Relaxed structures from a DFT study of an adatom of Bi on free-standing monolayer h-BN

They can include metastable forms and reference structures, such as a clean host or a free molecule. Learned potentials proposed many of the starting structures, and made any amorphous part.

A slab (B81BiN81, net moment 3 μB), relaxed in rev-vdW-DF2:
163
Lattice="22.5838 0 0 -11.2919 19.5581 0 0 0 16" pbc="T T F"
B 0 0 6.247
B 2.509 0 6.228
B 5.019 -0.001 6.213
B 7.528 0 6.227
B 10.037 0 6.246
N 0 1.449 6.242
N 2.509 1.449 6.215
N 5.019 1.448 6.19
N 7.528 1.449 6.213
N 10.037 1.449 6.241
B 1.255 2.173 6.228
B 3.763 2.173 6.196
B 6.274 2.173 6.195
B 8.783 2.173 6.226
B 11.292 2.173 6.25
N 1.255 3.622 6.227
N 3.764 3.622 6.19
N 6.274 3.622 6.189
N 8.783 3.622 6.225
N 11.292 3.622 6.25
B 0 4.346 6.242
B 2.509 4.346 6.214
B 5.019 4.347 6.195
B 7.528 4.346 6.212
B 10.037 4.346 6.24
N 0 5.795 6.246
N 2.509 5.795 6.226
N 5.019 5.795 6.213
N 7.528 5.795 6.225
N 10.037 5.795 6.245
B 1.255 6.519 6.241
B 3.764 6.519 6.226
B 6.273 6.519 6.226
B 8.783 6.519 6.24
N 3.764 7.968 6.241
N 6.273 7.968 6.24
N 8.783 7.968 6.249
B 2.509 8.693 6.25
B 5.019 8.692 6.245
B 7.528 8.693 6.249
N -6.273 16.661 6.246
B -7.528 17.385 6.242
B -5.019 17.385 6.241
N -10.037 18.834 6.242
N -7.528 18.834 6.227
N -5.019 18.834 6.226
N -2.509 18.834 6.241
B 12.546 0 6.261
B 15.056 0 6.269
B 17.565 0 6.269
B 20.074 0 6.262
N 12.546 1.449 6.259
N 15.056 1.449 6.268
N 17.565 1.449 6.268
N 20.075 1.449 6.26
B -1.255 2.173 6.251
B 13.801 2.173 6.264
B 16.311 2.173 6.268
B 18.82 2.173 6.264
N -1.255 3.622 6.251
N 13.801 3.622 6.264
N 16.311 3.622 6.269
N 18.82 3.622 6.264
B -2.509 4.346 6.259
B 12.546 4.346 6.258
B 15.056 4.346 6.267
B 17.565 4.346 6.268
N -2.509 5.795 6.261
N 12.546 5.795 6.26
N 15.056 5.795 6.268
N 17.565 5.795 6.269
B -3.764 6.519 6.267
B -1.255 6.519 6.256
B 11.292 6.519 6.255
B 13.801 6.519 6.266
B 16.311 6.519 6.27
N -3.764 7.968 6.269
N -1.255 7.968 6.261
N 1.255 7.968 6.25
N 11.292 7.968 6.26
N 13.801 7.968 6.268
N 16.311 7.968 6.271
B -5.019 8.693 6.271
B -2.509 8.693 6.266
B 0 8.693 6.259
B 10.037 8.693 6.258
B 12.546 8.693 6.266
B 15.056 8.693 6.271
N -5.019 10.141 6.271
N -2.509 10.141 6.269
N 0 10.141 6.264
N 2.509 10.141 6.258
N 5.019 10.141 6.256
N 7.528 10.141 6.258
N 10.037 10.141 6.263
N 12.546 10.141 6.268
N 15.056 10.141 6.271
B -6.273 10.866 6.271
B -3.764 10.866 6.27
B -1.255 10.866 6.267
B 1.255 10.866 6.263
B 3.764 10.866 6.26
B 6.273 10.866 6.26
B 8.783 10.866 6.263
B 11.292 10.866 6.267
B 13.801 10.866 6.27
N -6.273 12.314 6.269
N -3.764 12.314 6.269
N -1.255 12.314 6.268
N 1.255 12.314 6.267
N 3.764 12.314 6.266
N 6.273 12.314 6.266
N 8.783 12.314 6.267
N 11.292 12.314 6.268
N 13.801 12.314 6.269
B -7.528 13.039 6.267
B -5.019 13.039 6.267
B -2.509 13.039 6.267
B 0 13.039 6.268
B 2.509 13.039 6.268
B 5.019 13.039 6.268
B 7.528 13.039 6.268
B 10.037 13.039 6.268
B 12.547 13.039 6.267
N -7.528 14.488 6.261
N -5.019 14.488 6.261
N -2.509 14.488 6.264
N 0 14.488 6.267
N 2.509 14.488 6.27
N 5.019 14.488 6.271
N 7.528 14.488 6.27
N 10.037 14.488 6.268
N 12.547 14.488 6.264
B -8.783 15.212 6.259
B -6.273 15.212 6.257
B -3.764 15.212 6.259
B -1.255 15.212 6.264
B 1.255 15.212 6.268
B 3.764 15.212 6.271
B 6.273 15.212 6.271
B 8.783 15.212 6.269
B 11.292 15.212 6.264
N -8.783 16.661 6.251
N -3.764 16.661 6.251
N -1.255 16.661 6.259
N 1.255 16.661 6.267
N 3.764 16.661 6.271
N 6.273 16.661 6.271
N 8.783 16.661 6.267
N 11.292 16.661 6.26
B -10.037 17.385 6.251
B -2.509 17.385 6.25
B 0 17.385 6.261
B 2.509 17.385 6.268
B 5.019 17.385 6.271
B 7.528 17.385 6.269
B 10.037 17.385 6.262
N 0 18.834 6.256
N 2.509 18.834 6.267
N 5.019 18.834 6.271
N 7.528 18.834 6.267
N 10.037 18.834 6.258
Bi 5.034 2.878 9.811

A slab (B81BiN81, charge -1, net moment 2 μB), relaxed in rev-vdW-DF2:
163
Lattice="22.5838 0 0 -11.2919 19.5581 0 0 0 16" pbc="T T F"
B 2.509 8.691 6.342
B 5.017 8.692 6.349
N 0 10.142 6.326
N 2.509 10.142 6.317
N 5.018 10.142 6.328
B -1.254 10.866 6.331
B 1.255 10.865 6.313
B 3.764 10.865 6.314
B 6.273 10.866 6.336
N -1.254 12.314 6.318
N 1.255 12.314 6.3
N 3.764 12.315 6.303
N 6.272 12.314 6.328
B -2.51 13.04 6.335
B 0 13.039 6.307
B 2.509 13.039 6.299
B 5.019 13.039 6.315
B 7.528 13.04 6.35
N -2.508 14.487 6.336
N 0.001 14.487 6.307
N 2.509 14.487 6.299
N 5.018 14.487 6.317
B -1.255 15.212 6.325
B 1.254 15.212 6.306
B 3.764 15.212 6.313
B 6.274 15.213 6.342
N -1.253 16.66 6.335
N 1.255 16.66 6.318
N 3.764 16.66 6.326
B -0.001 17.385 6.334
B 2.509 17.385 6.33
N 2.509 18.833 6.349
B 10.033 -0.002 6.378
B 12.545 -0.001 6.36
B 15.057 -0.001 6.37
B 17.569 -0.001 6.404
N 10.036 1.448 6.396
N 12.546 1.448 6.379
N 15.056 1.448 6.388
N 17.566 1.448 6.421
B 8.775 2.169 6.425
B 11.288 2.171 6.393
B 13.801 2.172 6.39
B 16.313 2.171 6.409
N 8.781 3.621 6.425
N 11.291 3.621 6.404
N 13.801 3.621 6.402
N 16.311 3.621 6.417
N 18.821 3.621 6.448
B 5.012 4.341 6.447
B 7.521 4.342 6.432
B 10.033 4.344 6.413
B 12.545 4.345 6.405
B 15.057 4.345 6.41
B 17.569 4.344 6.428
N -2.508 5.795 6.421
N 0 5.796 6.415
N 2.509 5.798 6.407
N 5.017 5.796 6.404
N 7.526 5.795 6.407
N 10.036 5.795 6.407
N 12.546 5.795 6.408
N 15.056 5.795 6.411
N 17.566 5.795 6.417
B -3.761 6.518 6.41
B -1.252 6.517 6.404
B 1.256 6.517 6.393
B 3.762 6.517 6.388
B 6.27 6.517 6.393
B 8.779 6.518 6.4
B 11.29 6.519 6.407
B 13.801 6.52 6.41
B 16.312 6.519 6.411
N -3.763 7.968 6.389
N -1.254 7.969 6.372
N 1.255 7.97 6.357
N 3.764 7.97 6.354
N 6.272 7.969 6.367
N 8.781 7.968 6.386
N 11.291 7.969 6.403
N 13.801 7.969 6.409
N 16.311 7.969 6.403
B -5.018 8.693 6.391
B -2.508 8.692 6.371
B 0.001 8.692 6.351
B 7.526 8.692 6.37
B 10.036 8.693 6.393
B 12.546 8.695 6.407
B 15.056 8.695 6.406
N -5.018 10.142 6.38
N -2.509 10.142 6.35
N 7.527 10.142 6.356
N 10.036 10.142 6.387
N 12.546 10.142 6.409
N 15.056 10.143 6.406
B -6.273 10.87 6.395
B -3.764 10.867 6.361
B 8.782 10.867 6.37
B 11.291 10.87 6.402
B 13.801 10.871 6.415
N -6.273 12.316 6.398
N -3.763 12.315 6.354
N 8.782 12.315 6.368
N 11.291 12.316 6.409
N 13.801 12.316 6.428
B -7.528 13.047 6.428
B -5.019 13.043 6.38
B 10.038 13.043 6.395
B 12.547 13.047 6.434
N -5.017 14.488 6.386
N 7.526 14.487 6.355
N 10.036 14.488 6.406
B -6.274 15.22 6.433
B -3.765 15.214 6.367
B 8.784 15.215 6.39
B 11.293 15.22 6.449
N -3.761 16.659 6.381
N 6.272 16.66 6.357
N 8.78 16.659 6.408
B -5.022 17.387 6.434
B -2.512 17.385 6.366
B 5.02 17.385 6.351
B 7.53 17.385 6.394
N -2.509 18.832 6.385
N 0 18.833 6.352
N 5.018 18.833 6.372
N 7.527 18.833 6.415
B -3.771 19.555 6.432
N 7.527 1.447 6.453
N 20.075 1.448 6.483
B -1.243 2.166 6.525
B 6.261 2.166 6.501
B 18.826 2.17 6.452
N -1.254 3.622 6.483
N 1.255 3.625 6.483
N 3.763 3.624 6.474
N 6.271 3.621 6.461
B -2.503 4.342 6.452
B 0.006 4.341 6.462
B 2.509 4.342 6.458
N -7.527 14.489 6.455
N 12.546 14.489 6.463
B -8.782 15.226 6.502
N -6.27 16.66 6.458
N 11.289 16.661 6.475
B 10.041 17.387 6.459
N -5.017 18.831 6.457
N 10.035 18.832 6.484
B 8.79 19.556 6.462
N 0 1.449 6.595
N 5.018 1.448 6.575
B 1.27 2.166 6.584
B 3.749 2.165 6.574
N -8.782 16.661 6.576
B -10.038 17.402 6.575
B -7.526 17.401 6.566
B -11.278 19.549 6.584
B -6.287 19.548 6.566
N 2.509 1.462 6.675
N -10.049 18.827 6.675
N -7.515 18.826 6.667
B 2.511 -0.001 7.036
Bi -8.772 19.552 9.701
